Relaxed point defects in GeSi9 (I-4)

Each is one defect in a periodic cell, named by the atoms that it adds and removes. Nearby atoms may have rearranged, and its site needn't be the most stable one. Unless it was free, the lattice is the bulk crystal's, which may come from another functional.

One Ge vacancy (Ge4Si45, charge +2), relaxed in r2SCAN:
49
Lattice="0 8.6387 -5.4637 8.6387 0 -5.4637 -4.3193 -4.3193 -8.1955" pbc="T T T"
Si 1.755 3.41 -16.395
Si 3.453 2.553 -15.026
Si 0.026 4.32 -15.032
Si 5.215 6.062 -15.012
Si -0.896 2.603 -13.712
Ge 4.322 4.319 -13.65
Si 2.577 0.875 -13.648
Si 4.305 0.026 -12.284
Si 0.843 1.771 -12.307
Si -2.592 3.429 -12.296
Si 6.072 3.444 -12.272
Si 2.566 5.194 -12.271
Si 2.533 -3.432 -12.198
Si -3.483 1.717 -10.952
Si -1.765 5.214 -10.982
Si 3.496 -1.713 -10.923
Ge 0.001 0.001 -10.945
Si 5.181 1.731 -10.918
Si 1.712 3.472 -10.932
Si 6.936 5.156 -10.868
Si 3.469 6.905 -10.933
Si -3.357 -2.421 -9.707
Si 1.737 -0.885 -9.552
Si -1.74 0.902 -9.574
Si 3.431 2.564 -9.593
Si -0.036 4.321 -9.587
Si 5.188 6.048 -9.572
Si 6.886 0.856 -9.549
Si 0.873 -2.597 -8.209
Si -2.606 -0.826 -8.178
Si 6.065 -0.84 -8.153
Si 2.612 0.853 -8.219
Si -0.863 2.608 -8.203
Si 7.727 2.57 -8.187
Ge 4.313 4.303 -8.2
Si 0.877 6.052 -8.21
Si -0.866 -1.737 -6.872
Si 0.878 1.73 -6.882
Si 4.31 -0.013 -6.826
Si 6.053 3.455 -6.788
Si 2.562 5.165 -6.821
Si -0.87 6.824 -6.84
Ge 0.006 0.003 -5.477
Si 5.218 1.693 -5.482
Si 1.733 3.421 -5.489
Si 1.753 -0.889 -4.098
Si 3.456 2.564 -4.117
Si 0.034 4.27 -4.082
Si 2.632 0.816 -2.751

One Ge vacancy (Ge4Si45, charge -2), relaxed in r2SCAN:
49
Lattice="0 8.6387 -5.4637 8.6387 0 -5.4637 -4.3193 -4.3193 -8.1955" pbc="T T T"
Si 1.762 3.449 -16.368
Si 3.455 2.516 -15.046
Si 0.008 4.301 -15.042
Si 5.279 6.094 -14.982
Si -1.155 2.745 -13.697
Ge 4.329 4.303 -13.66
Si 2.543 0.885 -13.624
Si -3.434 3.883 -12.956
Si 0.708 1.829 -12.383
Si 4.304 -0.006 -12.268
Si 6.085 3.419 -12.256
Si 2.562 5.199 -12.273
Si 2.925 -3.619 -12.231
Si -1.934 5.159 -11.159
Si -3.52 1.908 -11.148
Ge -0.021 0.035 -10.951
Si 1.669 3.459 -10.952
Si 3.497 -1.737 -10.875
Si 5.215 1.694 -10.89
Si 7.002 5.115 -10.901
Si 3.499 6.892 -10.901
Si -1.839 0.961 -9.667
Si -0.136 4.34 -9.694
Si 3.435 2.561 -9.598
Si 5.263 6.027 -9.565
Si 1.746 -0.862 -9.54
Si 6.934 0.848 -9.455
Si -3.357 -2.801 -9.334
Si -2.627 -0.808 -8.266
Si -0.879 2.605 -8.257
Si 0.838 -2.583 -8.202
Si 2.648 0.85 -8.174
Ge 4.366 4.279 -8.172
Si 0.819 6.002 -8.241
Si 6.208 -0.904 -8.041
Si 7.894 2.488 -8.046
Si -0.915 -1.695 -6.869
Si 0.886 1.758 -6.88
Si 4.403 -0.026 -6.785
Si 6.129 3.385 -6.757
Si 2.567 5.188 -6.841
Si -0.62 6.917 -6.596
Ge 0.026 0.009 -5.459
Si 1.777 3.437 -5.471
Si 5.391 1.617 -5.378
Si 1.778 -0.885 -4.055
Si 3.538 2.519 -4.134
Si 0.061 4.233 -4.011
Si 2.621 0.883 -2.715

One Ge vacancy (Ge4Si45, charge -4), loosely relaxed in r2SCAN:
49
Lattice="0 8.6387 -5.4637 8.6387 0 -5.4637 -4.3193 -4.3193 -8.1955" pbc="T T T"
Si 1.773 3.547 -16.47
Si 3.446 2.56 -15.102
Si -0.005 4.292 -15.059
Si 5.215 6.101 -15.08
Si 2.612 0.861 -13.677
Ge 4.333 4.325 -13.689
Si -0.941 2.66 -13.61
Si 2.911 -3.63 -12.562
Si -2.883 3.605 -12.531
Si 0.856 1.759 -12.352
Si 4.334 -0.037 -12.304
Si 6.088 3.474 -12.256
Si 2.568 5.199 -12.28
Si 3.437 -1.811 -11.014
Si -3.413 1.8 -11.01
Si -1.768 5.102 -10.996
Si 6.982 5.282 -10.985
Ge -0.008 -0.008 -10.942
Si 5.196 1.717 -10.938
Si 1.703 3.459 -10.929
Si 3.471 6.929 -10.923
Si 1.773 -0.905 -9.572
Si -1.792 0.848 -9.553
Si 3.445 2.568 -9.59
Si -0.024 4.354 -9.555
Si 5.237 6.08 -9.589
Si 6.885 0.883 -9.5
Si -3.621 -2.938 -9.31
Si -2.655 -0.967 -8.271
Si 0.839 -2.606 -8.208
Si 2.602 0.846 -8.198
Si -0.875 2.592 -8.216
Ge 4.325 4.334 -8.183
Si 6.121 -0.901 -8.142
Si 7.865 2.554 -8.12
Si 0.78 6.096 -8.117
Si -0.92 -1.766 -6.859
Si 0.87 1.755 -6.852
Si 4.356 0.009 -6.836
Si 6.085 3.4 -6.808
Si 2.555 5.231 -6.8
Si -0.717 7.233 -6.591
Ge -0.004 -0.012 -5.454
Si 1.721 3.472 -5.451
Si 5.274 1.67 -5.4
Si 3.444 2.512 -4.126
Si -0.021 4.323 -4.073
Si 1.761 -0.883 -4.038
Si 2.517 0.897 -2.656

One Ge vacancy (Ge4Si45, charge +1, atomic moments summing to 0.4 μB), relaxed in r2SCAN:
49
Lattice="0 8.6387 -5.4637 8.6387 0 -5.4637 -4.3193 -4.3193 -8.1955" pbc="T T T"
Si 1.752 3.408 -16.407
Si 3.455 2.552 -15.039
Si 0.017 4.322 -15.048
Si 5.228 6.071 -15.011
Si 2.589 0.868 -13.656
Si -0.91 2.615 -13.715
Ge 4.328 4.314 -13.657
Si -2.672 3.47 -12.374
Si 4.323 0.008 -12.292
Si 0.844 1.772 -12.33
Si 6.074 3.423 -12.268
Si 2.569 5.196 -12.276
Si 2.524 -3.431 -12.209
Ge -0.002 0.01 -10.952
Si -3.482 1.734 -10.984
Si -1.775 5.203 -11.003
Si 3.501 -1.724 -10.927
Si 5.187 1.709 -10.914
Si 1.707 3.468 -10.941
Si 6.931 5.14 -10.902
Si 3.457 6.913 -10.925
Si 1.737 -0.887 -9.56
Si -1.747 0.92 -9.579
Si 3.433 2.56 -9.598
Si -0.034 4.336 -9.595
Si 5.193 6.039 -9.59
Si -3.391 -2.544 -9.55
Si 6.9 0.86 -9.521
Si 0.866 -2.599 -8.21
Si -2.59 -0.815 -8.215
Si 2.606 0.851 -8.216
Si -0.858 2.62 -8.219
Si 7.797 2.556 -8.16
Ge 4.322 4.299 -8.203
Si 0.849 6.059 -8.19
Si 6.092 -0.854 -8.135
Si -0.874 -1.724 -6.871
Si 0.876 1.743 -6.876
Si 4.318 -0.017 -6.832
Si 6.083 3.443 -6.81
Si 2.563 5.17 -6.83
Si -0.838 6.866 -6.749
Ge 0.012 0.005 -5.467
Si 5.213 1.704 -5.496
Si 1.732 3.436 -5.481
Si 1.751 -0.878 -4.067
Si 3.457 2.556 -4.117
Si 0.01 4.266 -4.077
Si 2.609 0.853 -2.73

One Ge vacancy (Ge4Si45, charge -1, atomic moments summing to 0.4 μB), relaxed in r2SCAN:
49
Lattice="0 8.6387 -5.4637 8.6387 0 -5.4637 -4.3193 -4.3193 -8.1955" pbc="T T T"
Si 1.762 3.434 -16.372
Si 3.464 2.525 -15.049
Si 0.007 4.32 -15.035
Si 5.28 6.083 -14.99
Si -1.097 2.716 -13.697
Ge 4.334 4.304 -13.663
Si 2.558 0.885 -13.632
Si -3.442 3.881 -12.963
Si 0.736 1.821 -12.36
Si 4.313 0.013 -12.265
Si 6.087 3.416 -12.26
Si 2.568 5.197 -12.271
Si 2.867 -3.589 -12.232
Si -3.522 1.883 -11.168
Si -1.908 5.174 -11.176
Ge -0.014 0.024 -10.954
Si 3.514 -1.729 -10.887
Si 5.218 1.706 -10.88
Si 1.681 3.465 -10.943
Si 6.989 5.099 -10.884
Si 3.493 6.893 -10.904
Si -1.833 0.969 -9.678
Si -0.133 4.337 -9.688
Si 3.434 2.568 -9.587
Si 5.247 6.027 -9.563
Si 1.75 -0.868 -9.549
Si 6.933 0.847 -9.453
Si -3.355 -2.776 -9.316
Si -2.617 -0.788 -8.265
Si -0.877 2.604 -8.259
Si 0.854 -2.579 -8.202
Si 2.65 0.845 -8.185
Ge 4.365 4.287 -8.165
Si 0.819 6.01 -8.233
Si 6.207 -0.903 -8.045
Si 7.888 2.479 -8.036
Si -0.901 -1.679 -6.884
Si 0.883 1.747 -6.889
Si 4.391 -0.032 -6.794
Si 6.121 3.394 -6.754
Si 2.551 5.18 -6.829
Si -0.642 6.898 -6.579
Ge 0.025 0.013 -5.455
Si 1.768 3.42 -5.473
Si 5.361 1.623 -5.399
Si 1.773 -0.885 -4.053
Si 3.521 2.518 -4.126
Si 0.051 4.213 -4.01
Si 2.612 0.876 -2.711

One Ge vacancy (Ge4Si45, charge -3, atomic moments summing to 0.4 μB), loosely relaxed in r2SCAN:
49
Lattice="0 8.6387 -5.4637 8.6387 0 -5.4637 -4.3193 -4.3193 -8.1955" pbc="T T T"
Si 1.759 3.491 -16.426
Si 3.426 2.538 -15.06
Si -0.019 4.306 -15.057
Si 5.226 6.109 -15.037
Si 2.569 0.86 -13.652
Ge 4.33 4.316 -13.683
Si -1.045 2.699 -13.643
Si -3.04 3.671 -12.508
Si 2.984 -3.673 -12.413
Si 0.786 1.79 -12.361
Si 4.313 -0.029 -12.29
Si 6.076 3.439 -12.259
Si 2.567 5.2 -12.28
Si 3.457 -1.788 -10.963
Si -3.469 1.802 -11.013
Si -1.81 5.15 -11.017
Si 6.97 5.212 -10.98
Ge -0.013 0.006 -10.949
Si 5.192 1.7 -10.923
Si 1.693 3.46 -10.943
Si 3.479 6.918 -10.916
Si 1.758 -0.892 -9.561
Si -1.786 0.899 -9.58
Si 3.436 2.561 -9.593
Si -0.047 4.353 -9.601
Si 5.242 6.049 -9.584
Si 6.899 0.875 -9.492
Si -3.518 -2.821 -9.37
Si -2.644 -0.885 -8.279
Si 0.835 -2.599 -8.207
Si 2.619 0.842 -8.189
Si -0.867 2.61 -8.227
Ge 4.332 4.312 -8.18
Si 0.786 6.07 -8.168
Si 6.143 -0.901 -8.122
Si 7.88 2.555 -8.132
Si -0.924 -1.733 -6.872
Si 0.879 1.757 -6.861
Si 4.378 -0.006 -6.821
Si 6.109 3.391 -6.806
Si 2.547 5.22 -6.823
Si -0.722 7.097 -6.618
Ge 0.004 -0.002 -5.461
Si 1.759 3.459 -5.463
Si 5.369 1.631 -5.411
Si 3.515 2.51 -4.147
Si 0.003 4.299 -4.083
Si 1.764 -0.877 -4.047
Si 2.555 0.912 -2.7

One Si vacancy (Ge5Si44, charge +2), loosely relaxed in r2SCAN:
49
Lattice="0 8.6387 -5.4637 8.6387 0 -5.4637 -4.3193 -4.3193 -8.1955" pbc="T T T"
Si 1.777 3.452 -16.343
Si 3.528 2.553 -14.971
Si 0.009 4.306 -15.029
Si 5.231 6.058 -15.023
Si 2.6 0.85 -13.651
Si -0.861 2.601 -13.67
Ge 4.501 4.301 -13.524
Si 2.562 -3.46 -12.262
Si 4.319 -0.076 -12.322
Si 0.871 1.747 -12.319
Si -2.574 3.445 -12.295
Si 2.634 5.19 -12.222
Si -3.485 1.724 -10.989
Si -1.73 5.203 -10.97
Si 6.868 5.254 -11.004
Si 3.449 -1.772 -10.884
Ge 0.022 0.003 -10.932
Si 1.703 3.456 -10.943
Si 3.467 6.955 -10.91
Si 5.04 1.494 -10.762
Si -3.443 -2.571 -9.616
Si -1.795 0.862 -9.574
Si 6.934 0.908 -9.555
Si 3.389 2.612 -9.555
Si -0.023 4.376 -9.59
Si 5.191 6.067 -9.568
Si 1.748 -0.887 -9.525
Si -0.809 2.581 -8.333
Si 0.918 -2.635 -8.207
Si -2.574 -0.892 -8.221
Si 5.998 -0.812 -8.226
Si 2.569 0.861 -8.2
Si 7.773 2.63 -8.203
Ge 4.318 4.334 -8.18
Si 0.87 6.068 -8.225
Si -0.843 -1.769 -6.884
Si -0.894 6.929 -6.932
Si 4.301 0.037 -6.814
Si 0.822 1.783 -6.845
Si 6.066 3.443 -6.801
Si 2.552 5.213 -6.814
Ge 0.01 -0.013 -5.496
Ge 8.633 0.01 -5.475
Si 1.716 3.474 -5.483
Si 5.185 1.737 -5.447
Si -0.059 4.303 -4.18
Si 1.753 -0.851 -4.081
Si 3.427 2.581 -4.123
Si 2.615 0.874 -2.74

One Si vacancy (Ge5Si44, charge -2), relaxed in r2SCAN:
49
Lattice="0 8.6387 -5.4637 8.6387 0 -5.4637 -4.3193 -4.3193 -8.1955" pbc="T T T"
Si 1.743 3.43 -16.384
Si -0.015 4.327 -15.065
Si 5.191 6.041 -15.06
Si 3.481 2.525 -15.023
Si -0.832 2.597 -13.679
Si 2.775 0.786 -13.594
Ge -4.265 4.251 -13.644
Ge 4.237 4.361 -13.638
Si 2.612 -3.47 -12.255
Si 4.619 -0.151 -12.26
Si 0.947 1.726 -12.35
Si 6.033 3.445 -12.258
Si 2.37 5.296 -12.339
Si -2.525 3.373 -12.193
Si -1.804 5.385 -11.169
Si 1.679 3.505 -10.968
Si 3.393 6.941 -10.963
Si 3.47 -1.711 -10.909
Ge 0.006 0.036 -10.937
Si 5.21 1.711 -10.885
Si 6.929 5.165 -10.905
Si -3.358 1.625 -10.796
Si -0.108 4.411 -9.704
Si 1.733 -0.878 -9.558
Si 3.421 2.594 -9.611
Si 5.169 6.076 -9.61
Si 6.963 0.9 -9.483
Si -3.226 -2.559 -9.372
Si -1.673 0.677 -9.321
Si -0.904 2.665 -8.267
Si 0.833 6.051 -8.268
Si 0.538 -2.431 -8.242
Si 6.036 -0.866 -8.209
Si 2.556 0.899 -8.216
Ge 4.346 4.315 -8.186
Si 7.918 2.574 -8.062
Si -1.803 -1.313 -7.613
Si 4.298 0.018 -6.853
Si 0.823 1.808 -6.872
Si -0.884 6.864 -6.857
Si 6.135 3.43 -6.773
Si 2.556 5.212 -6.837
Ge -0.217 -0.054 -5.712
Si 5.208 1.705 -5.452
Si 1.724 3.474 -5.475
Si 1.616 -0.843 -4.201
Si 3.45 2.572 -4.125
Si 0.03 4.305 -4.033
Si 2.55 0.834 -2.792

One Si vacancy (Ge5Si44, charge -4), loosely relaxed in r2SCAN:
49
Lattice="0 8.6387 -5.4637 8.6387 0 -5.4637 -4.3193 -4.3193 -8.1955" pbc="T T T"
Si 1.73 3.418 -16.41
Si 3.476 2.646 -15.003
Si 0.012 4.319 -15.031
Si 5.153 5.996 -14.988
Si 2.636 0.876 -13.673
Si -0.865 2.599 -13.656
Ge 4.655 4.149 -13.399
Si 2.576 -3.446 -12.26
Si 0.9 1.756 -12.319
Si 2.64 5.143 -12.334
Si 4.353 0.08 -12.232
Si -2.578 3.439 -12.247
Si 5.325 2.003 -11.154
Si 6.796 4.885 -11.169
Si 3.488 -1.705 -10.925
Ge -0.02 0.02 -10.907
Si -3.469 1.698 -10.903
Si 1.733 3.481 -10.917
Si -1.719 5.187 -10.889
Si 3.466 6.885 -10.94
Si 3.514 2.52 -9.665
Si 5.28 6.023 -9.677
Si -3.447 -2.548 -9.589
Si 6.8 0.911 -9.599
Si 1.76 -0.876 -9.534
Si -1.724 0.975 -9.458
Si -0.036 4.224 -9.504
Si 0.877 -2.602 -8.169
Si 6.063 -0.876 -8.224
Si -2.61 -0.817 -8.196
Si 2.594 0.906 -8.201
Si 7.779 2.6 -8.239
Ge 4.319 4.323 -8.244
Si 0.829 6.027 -8.206
Si -1.154 2.777 -7.935
Si 4.319 -0.024 -6.855
Si 0.791 1.798 -6.926
Si -0.892 -1.748 -6.847
Si 6.075 3.448 -6.823
Si 2.558 5.186 -6.821
Si -0.925 6.795 -6.808
Ge -0.014 0.042 -5.466
Si 5.19 1.709 -5.482
Si 1.689 3.447 -5.472
Ge -0.006 8.615 -5.491
Si -0.066 4.362 -4.155
Si 1.747 -0.893 -4.092
Si 3.443 2.577 -4.14
Si 2.597 0.864 -2.743

One Si vacancy (Ge5Si44, charge +1, atomic moments summing to 0.4 μB), loosely relaxed in r2SCAN:
49
Lattice="0 8.6387 -5.4637 8.6387 0 -5.4637 -4.3193 -4.3193 -8.1955" pbc="T T T"
Si 1.768 3.439 -16.35
Si 3.518 2.554 -14.964
Si 0.014 4.305 -15.022
Si 5.226 6.054 -15.001
Si 2.605 0.836 -13.651
Si -0.862 2.597 -13.663
Ge 4.515 4.28 -13.504
Si 2.561 -3.47 -12.253
Si 4.306 -0.064 -12.279
Si 0.879 1.75 -12.315
Si -2.577 3.444 -12.283
Si 2.634 5.182 -12.223
Si 6.862 5.221 -11.053
Si -3.496 1.718 -10.98
Si 5.109 1.668 -10.95
Si -1.734 5.202 -10.955
Si 3.455 -1.777 -10.892
Ge 0.023 0.003 -10.921
Si 1.714 3.454 -10.924
Si 3.466 6.946 -10.903
Si -3.446 -2.553 -9.614
Si -1.797 0.875 -9.562
Si 6.863 0.918 -9.58
Si 3.42 2.566 -9.589
Si -0.024 4.372 -9.577
Si 5.21 6.052 -9.587
Si 1.757 -0.894 -9.519
Si -0.798 2.58 -8.306
Si 0.908 -2.629 -8.191
Si -2.6 -0.871 -8.209
Si 6.025 -0.808 -8.228
Si 2.579 0.868 -8.201
Si 7.759 2.617 -8.225
Ge 4.316 4.311 -8.211
Si 0.866 6.069 -8.204
Si -0.861 -1.759 -6.874
Si -0.891 6.934 -6.897
Si 4.307 0.02 -6.818
Si 0.839 1.763 -6.831
Si 6.061 3.439 -6.81
Si 2.567 5.202 -6.819
Ge -0.02 -0.004 -5.469
Si 1.714 3.474 -5.477
Si 5.185 1.729 -5.449
Si -0.068 4.307 -4.182
Si 1.745 -0.856 -4.076
Si 3.429 2.579 -4.118
Si 2.61 0.87 -2.731
Ge 0 0.021 -0.013

One Si vacancy (Ge5Si44, charge -1, atomic moments summing to 0.4 μB), loosely relaxed in r2SCAN:
49
Lattice="0 8.6387 -5.4637 8.6387 0 -5.4637 -4.3193 -4.3193 -8.1955" pbc="T T T"
Si 1.74 3.438 -16.376
Si -0.034 4.32 -15.055
Si 5.199 6.056 -15.066
Si 3.472 2.532 -15.021
Si -0.839 2.579 -13.682
Ge 4.26 4.356 -13.654
Si 2.747 0.791 -13.613
Si 2.597 -3.472 -12.256
Si 4.562 -0.115 -12.255
Si 0.931 1.721 -12.339
Si 6.044 3.464 -12.256
Si 2.411 5.28 -12.319
Si -2.537 3.356 -12.2
Si -1.805 5.358 -11.186
Si 1.688 3.491 -10.969
Si 3.406 6.943 -10.957
Si 3.465 -1.724 -10.915
Ge -0.004 0.024 -10.929
Si 5.226 1.723 -10.894
Si 6.932 5.177 -10.897
Si -3.364 1.618 -10.789
Si -0.099 4.418 -9.712
Si 3.424 2.587 -9.613
Si 5.168 6.081 -9.599
Si 1.727 -0.865 -9.545
Si 6.968 0.895 -9.494
Si -3.243 -2.571 -9.356
Si -1.676 0.698 -9.305
Si -0.896 2.681 -8.268
Si 0.835 6.051 -8.271
Si 0.603 -2.471 -8.226
Si 6.043 -0.862 -8.213
Si 2.57 0.9 -8.215
Ge 4.349 4.31 -8.196
Si 7.92 2.577 -8.067
Si -1.829 -1.294 -7.603
Si 4.304 0.016 -6.851
Si 0.834 1.825 -6.885
Si -0.882 6.862 -6.861
Si 6.124 3.424 -6.783
Si 2.555 5.202 -6.847
Ge -0.196 -0.037 -5.734
Si 5.202 1.706 -5.456
Si 1.724 3.477 -5.471
Ge 0.039 8.559 -5.44
Si 1.617 -0.848 -4.202
Si 3.445 2.569 -4.122
Si 0.028 4.306 -4.033
Si 2.543 0.84 -2.786

One Si vacancy (Ge5Si44, charge -3, atomic moments summing to 0.4 μB), loosely relaxed in r2SCAN:
49
Lattice="0 8.6387 -5.4637 8.6387 0 -5.4637 -4.3193 -4.3193 -8.1955" pbc="T T T"
Si 1.717 3.385 -16.446
Si 3.445 2.613 -15.036
Si 0.015 4.298 -15.05
Si 5.155 6.011 -15.005
Si 2.629 0.862 -13.669
Si -0.862 2.599 -13.656
Ge 4.65 4.113 -13.513
Si 2.569 -3.46 -12.262
Si 0.897 1.753 -12.313
Si -2.573 3.445 -12.25
Si 2.675 5.115 -12.327
Si 4.338 0.047 -12.228
Si 6.904 4.897 -11.174
Si 5.283 1.934 -11.103
Si 3.477 6.875 -10.953
Si 3.461 -1.718 -10.922
Ge -0.025 0.047 -10.875
Si -3.473 1.71 -10.909
Si 1.734 3.467 -10.91
Si -1.722 5.211 -10.915
Si 5.275 5.973 -9.708
Si -3.438 -2.544 -9.59
Si 6.802 0.893 -9.576
Si 3.488 2.506 -9.635
Si 1.751 -0.878 -9.522
Si -0.034 4.295 -9.524
Si -1.759 1.009 -9.431
Si 0.905 -2.634 -8.185
Si 6.043 -0.874 -8.209
Si -2.605 -0.817 -8.192
Si 2.547 0.906 -8.181
Si 7.781 2.592 -8.232
Ge 4.317 4.307 -8.241
Si 0.848 6.061 -8.21
Si -1.162 2.867 -7.952
Si -0.868 -1.749 -6.869
Si 0.754 1.827 -6.878
Si 4.297 -0.006 -6.841
Si 6.075 3.441 -6.821
Si 2.565 5.193 -6.823
Si -0.904 6.829 -6.818
Ge -0.021 0.033 -5.461
Si 5.188 1.719 -5.467
Si 1.711 3.459 -5.46
Si 1.765 -0.881 -4.104
Si 3.449 2.595 -4.115
Si -0.029 4.35 -4.131
Si 2.604 0.868 -2.743
Ge 0.003 -0.007 -0.021

One interstitial Ge atom (Ge6Si45, charge -2), loosely relaxed in r2SCAN:
51
Lattice="0 8.6387 -5.4637 8.6387 0 -5.4637 -4.3193 -4.3193 -8.1955" pbc="T T T"
Si 1.598 3.49 -16.305
Si 3.415 2.594 -15.067
Si -0.104 4.349 -14.973
Si 5.197 6.075 -15.042
Si 2.642 0.868 -13.67
Ge 4.313 4.316 -13.654
Si -0.842 2.588 -13.621
Si 4.328 -0.003 -12.294
Si 0.942 1.736 -12.34
Si 6.05 3.407 -12.267
Si 2.567 5.209 -12.264
Si 2.392 -3.362 -12.168
Si -2.535 3.437 -12.236
Si 3.455 -1.692 -10.914
Ge 0.021 0.029 -10.926
Si -3.457 1.733 -10.912
Si 5.165 1.706 -10.932
Si 1.725 3.453 -10.947
Si -1.717 5.199 -10.921
Si 6.865 5.195 -10.945
Si 3.438 6.949 -10.929
Ge 7.956 7.707 -9.983
Si -3.372 -2.388 -9.689
Si 3.434 2.568 -9.595
Si 0.009 4.309 -9.578
Si 5.161 6.104 -9.576
Si 1.755 -0.863 -9.519
Si -1.734 0.895 -9.524
Si 6.878 0.899 -9.54
Si 0.865 -2.592 -8.185
Si -2.559 -0.824 -8.171
Si 6.019 -0.825 -8.206
Si 2.583 0.888 -8.185
Si -0.866 2.621 -8.206
Si 7.762 2.654 -8.228
Ge 4.296 4.335 -8.211
Si 0.869 6.072 -8.206
Si 0.862 1.785 -6.855
Si -0.934 6.86 -6.899
Si -0.863 -1.748 -6.84
Si 4.311 0.028 -6.827
Si 6.088 3.493 -6.845
Si 2.56 5.219 -6.817
Ge 1.063 8.311 -6.394
Ge -0.002 0.03 -5.465
Si 5.182 1.791 -5.515
Si 1.699 3.495 -5.473
Si 3.48 2.662 -4.199
Si 1.755 -0.815 -4.06
Si -0.021 4.371 -4.126
Si 2.655 0.993 -2.815

One interstitial Ge atom (Ge6Si45, charge +1, atomic moments summing to 0.2 μB), loosely relaxed in r2SCAN:
51
Lattice="0 8.6387 -5.4637 8.6387 0 -5.4637 -4.3193 -4.3193 -8.1955" pbc="T T T"
Si 1.729 3.456 -16.394
Si 5.191 6.051 -15.069
Si 3.426 2.563 -15.045
Si 0.022 4.315 -15.02
Si 2.604 0.863 -13.658
Si -0.838 2.611 -13.652
Ge 4.227 4.355 -13.692
Ge -4.299 4.31 -13.645
Si 2.586 -3.458 -12.269
Si 4.313 -0.019 -12.311
Si 0.887 1.746 -12.32
Si -2.534 3.457 -12.271
Si 5.991 3.475 -12.329
Si 2.537 5.211 -12.248
Si 3.464 -1.728 -10.937
Ge 0.026 0.007 -10.923
Si 5.153 1.688 -10.918
Si -3.393 1.813 -10.854
Si 1.721 3.449 -10.934
Si -1.704 5.179 -10.914
Si 6.922 5.209 -10.905
Si 3.464 6.902 -10.919
Si -3.406 -2.596 -9.57
Si 3.443 2.587 -9.592
Si 0.022 4.325 -9.564
Si 5.191 6.07 -9.572
Si 1.764 -0.904 -9.55
Si 6.84 0.756 -9.452
Si -1.724 0.855 -9.521
Si 2.698 0.816 -8.259
Si 0.863 -2.598 -8.201
Si -2.602 -0.869 -8.195
Si -0.837 2.599 -8.223
Ge 4.336 4.316 -8.195
Si 0.895 6.021 -8.186
Si 6.022 -0.972 -8.123
Si 7.794 2.584 -8.13
Si -0.89 -1.787 -6.875
Si 1.011 1.717 -6.917
Si 4.335 -0.019 -6.798
Si 6.061 3.44 -6.791
Si 2.608 5.216 -6.805
Si -0.82 6.868 -6.843
Ge 0.058 -0.091 -5.462
Si 5.208 1.712 -5.455
Si 1.806 3.48 -5.453
Ge -0.811 2.52 -5.423
Si 3.479 2.557 -4.097
Si 1.805 -0.895 -4.035
Si 0.073 4.401 -4.013
Si 2.629 0.863 -2.72

One interstitial Ge atom (Ge6Si45, charge -1, atomic moments summing to 0.3 μB), loosely relaxed in r2SCAN:
51
Lattice="0 8.6387 -5.4637 8.6387 0 -5.4637 -4.3193 -4.3193 -8.1955" pbc="T T T"
Si 1.605 3.491 -16.31
Si 3.411 2.597 -15.054
Si -0.093 4.355 -14.976
Si 5.189 6.08 -15.044
Si 2.631 0.871 -13.664
Ge 4.31 4.324 -13.654
Si -0.847 2.594 -13.637
Si 4.327 -0.002 -12.294
Si 0.928 1.749 -12.334
Si 6.048 3.417 -12.268
Si 2.566 5.212 -12.264
Si 2.406 -3.363 -12.169
Si -2.516 3.428 -12.209
Si 3.453 -1.688 -10.913
Ge 0.018 0.031 -10.929
Si -3.466 1.727 -10.901
Si 5.165 1.714 -10.933
Si 1.724 3.462 -10.944
Si -1.718 5.215 -10.918
Si 6.871 5.189 -10.928
Si 3.442 6.952 -10.933
Ge 7.969 7.685 -10.009
Si -3.376 -2.395 -9.69
Si 3.433 2.576 -9.595
Si 0.006 4.316 -9.575
Si 5.158 6.099 -9.575
Si 1.751 -0.859 -9.521
Si -1.733 0.894 -9.522
Si 6.88 0.898 -9.545
Si 0.866 -2.585 -8.184
Si -2.564 -0.825 -8.172
Si 6.011 -0.821 -8.212
Si 2.58 0.893 -8.19
Si -0.868 2.628 -8.203
Si 7.757 2.647 -8.225
Ge 4.298 4.331 -8.206
Si 0.878 6.075 -8.215
Si 0.861 1.784 -6.857
Si -0.945 6.84 -6.922
Si -0.862 -1.737 -6.841
Si 4.306 0.031 -6.831
Si 6.085 3.487 -6.838
Si 2.561 5.215 -6.817
Ge 1.07 8.285 -6.381
Ge 0 0.032 -5.465
Si 5.186 1.781 -5.514
Si 1.704 3.488 -5.477
Si 3.484 2.658 -4.199
Si 1.76 -0.812 -4.069
Si -0.014 4.357 -4.121
Si 2.654 0.994 -2.815

One interstitial Si atom (Ge5Si46, charge -2), loosely relaxed in r2SCAN:
51
Lattice="0 8.6387 -5.4637 8.6387 0 -5.4637 -4.3193 -4.3193 -8.1955" pbc="T T T"
Si 1.644 3.494 -16.324
Si 3.461 2.598 -15.085
Si 5.239 6.08 -15.057
Si -0.064 4.351 -14.993
Si 2.678 0.872 -13.689
Si -0.822 2.597 -13.655
Ge 4.353 4.322 -13.67
Si 0.969 1.738 -12.368
Si 4.369 0.003 -12.313
Si 6.096 3.423 -12.279
Si -2.515 3.452 -12.281
Si 2.603 5.212 -12.281
Si 2.428 -3.341 -12.177
Si 5.205 1.715 -10.953
Si 1.76 3.449 -10.973
Si 6.922 5.217 -10.959
Si 3.497 -1.676 -10.923
Ge 0.054 0.03 -10.947
Si -3.411 1.74 -10.936
Si -1.682 5.199 -10.946
Si 3.475 6.954 -10.947
Ge 7.999 7.741 -10.008
Si -3.36 -2.46 -9.668
Si 6.913 0.903 -9.558
Si 3.471 2.573 -9.616
Si 0.042 4.299 -9.601
Si 5.204 6.114 -9.599
Si 1.788 -0.854 -9.534
Si -1.704 0.883 -9.54
Si 0.902 -2.588 -8.203
Si -2.53 -0.843 -8.191
Si 6.068 -0.821 -8.218
Si 2.621 0.894 -8.202
Si -0.835 2.613 -8.223
Si 7.798 2.642 -8.228
Ge 4.335 4.342 -8.235
Si 0.904 6.07 -8.228
Si -0.825 -1.746 -6.856
Si 0.898 1.786 -6.87
Si 6.117 3.494 -6.857
Si -0.859 6.893 -6.914
Si 4.352 0.032 -6.843
Si 2.594 5.216 -6.84
Si 1.097 8.283 -6.397
Ge 0.033 0.03 -5.479
Si 5.205 1.797 -5.52
Si 1.733 3.495 -5.487
Si 3.498 2.652 -4.198
Si 1.79 -0.818 -4.075
Si 0.02 4.365 -4.128
Si 2.671 0.973 -2.811
